Relaxed crystal structures

Cs2Mg2Te3 (C2/m), relaxed in r2SCAN+rVV10:
{"group": "C2/m", "cell": {"a": 15.314, "b": 4.655, "c": 9.405, "beta": 123.25}, "sites": [["Cs", "4i", 0.4347, 0, 0.6493], ["Mg", "4i", 0.195, 0, 0.067], ["Te", "2a", 0, 0, 0], ["Te", "4i", 0.1883, 0, 0.7574]]}

Mg4CdTe5 (I-4), relaxed in r2SCAN+rVV10:
{"group": "I-4", "cell": {"a": 10.205, "c": 6.454}, "sites": [["Cd", "2a", 0, 0, 0], ["Mg", "8g", 0.4001, 0.8006, 0.0007], ["Te", "2d", 0, 0.5, 0.75], ["Te", "8g", 0.1013, 0.2025, 0.2536]]}
